Relaxed crystal structures

SrCo2O4 (P21/m), relaxed in r2SCAN+U:
{"group": "P2_1/m", "cell": {"a": 4.947, "b": 5.699, "c": 5.907, "beta": 105.16}, "sites": [["Sr", "2e", 0.7068, 0.25, 0.5073], ["Co", "2a", 0, 0, 0], ["Co", "2e", 0.498, 0.25, 0.9944], ["O", "4f", 0.3909, 0.0029, 0.1788], ["O", "2e", 0.8868, 0.25, 0.168], ["O", "2e", 0.1167, 0.25, 0.8255]]}

Ac2CoRhO6 (R-3), relaxed in r2SCAN+U:
{"group": "R-3", "cell": {"a": 5.71, "c": 13.647}, "sites": [["Ac", "6c", 0, 0, 0.2508], ["Co", "3a", 0, 0, 0], ["Rh", "3b", 0, 0, 0.5], ["O", "18f", 0.5536, -0.0041, 0.2489]]}

Ac2CoInO6 (R-3), relaxed in r2SCAN+U:
{"group": "R-3", "cell": {"a": 5.724, "c": 13.72}, "sites": [["Ac", "6c", 0, 0, 0.2483], ["Co", "3a", 0, 0, 0], ["In", "3b", 0, 0, 0.5], ["O", "18f", 0.5646, 0.0182, 0.253]]}

LuAc2CoO6 (R-3), relaxed in r2SCAN+U:
{"group": "R-3", "cell": {"a": 5.751, "c": 13.816}, "sites": [["Ac", "6c", 0, 0, 0.2478], ["Co", "3a", 0, 0, 0], ["Lu", "3b", 0, 0, 0.5], ["O", "18f", 0.5644, 0.0206, 0.2535]]}

YAc2CoO6 (R-3), relaxed in r2SCAN+U:
{"group": "R-3", "cell": {"a": 5.811, "c": 13.848}, "sites": [["Ac", "6c", 0, 0, 0.2463], ["Co", "3a", 0, 0, 0], ["Y", "3b", 0, 0, 0.5], ["O", "18f", 0.5741, 0.0254, 0.2536]]}

La2CoGaO6 (P4/m), relaxed in r2SCAN+U:
{"group": "P4/m", "cell": {"a": 5.409, "c": 3.872}, "sites": [["La", "2f", 0, 0.5, 0.5], ["Co", "1a", 0, 0, 0], ["Ga", "1c", 0.5, 0.5, 0], ["O", "1b", 0, 0, 0.5], ["O", "1d", 0.5, 0.5, 0.5], ["O", "4j", 0.2808, 0.2126, 0]]}

La2CoGaO6 (R-3), relaxed in PBEsol:
{"group": "R-3", "cell": {"a": 5.45, "c": 13.032}, "sites": [["La", "6c", 0, 0, 0.249], ["Co", "3a", 0, 0, 0], ["Ga", "3b", 0, 0, 0.5], ["O", "18f", 0.5597, 0.0055, 0.2508]]}
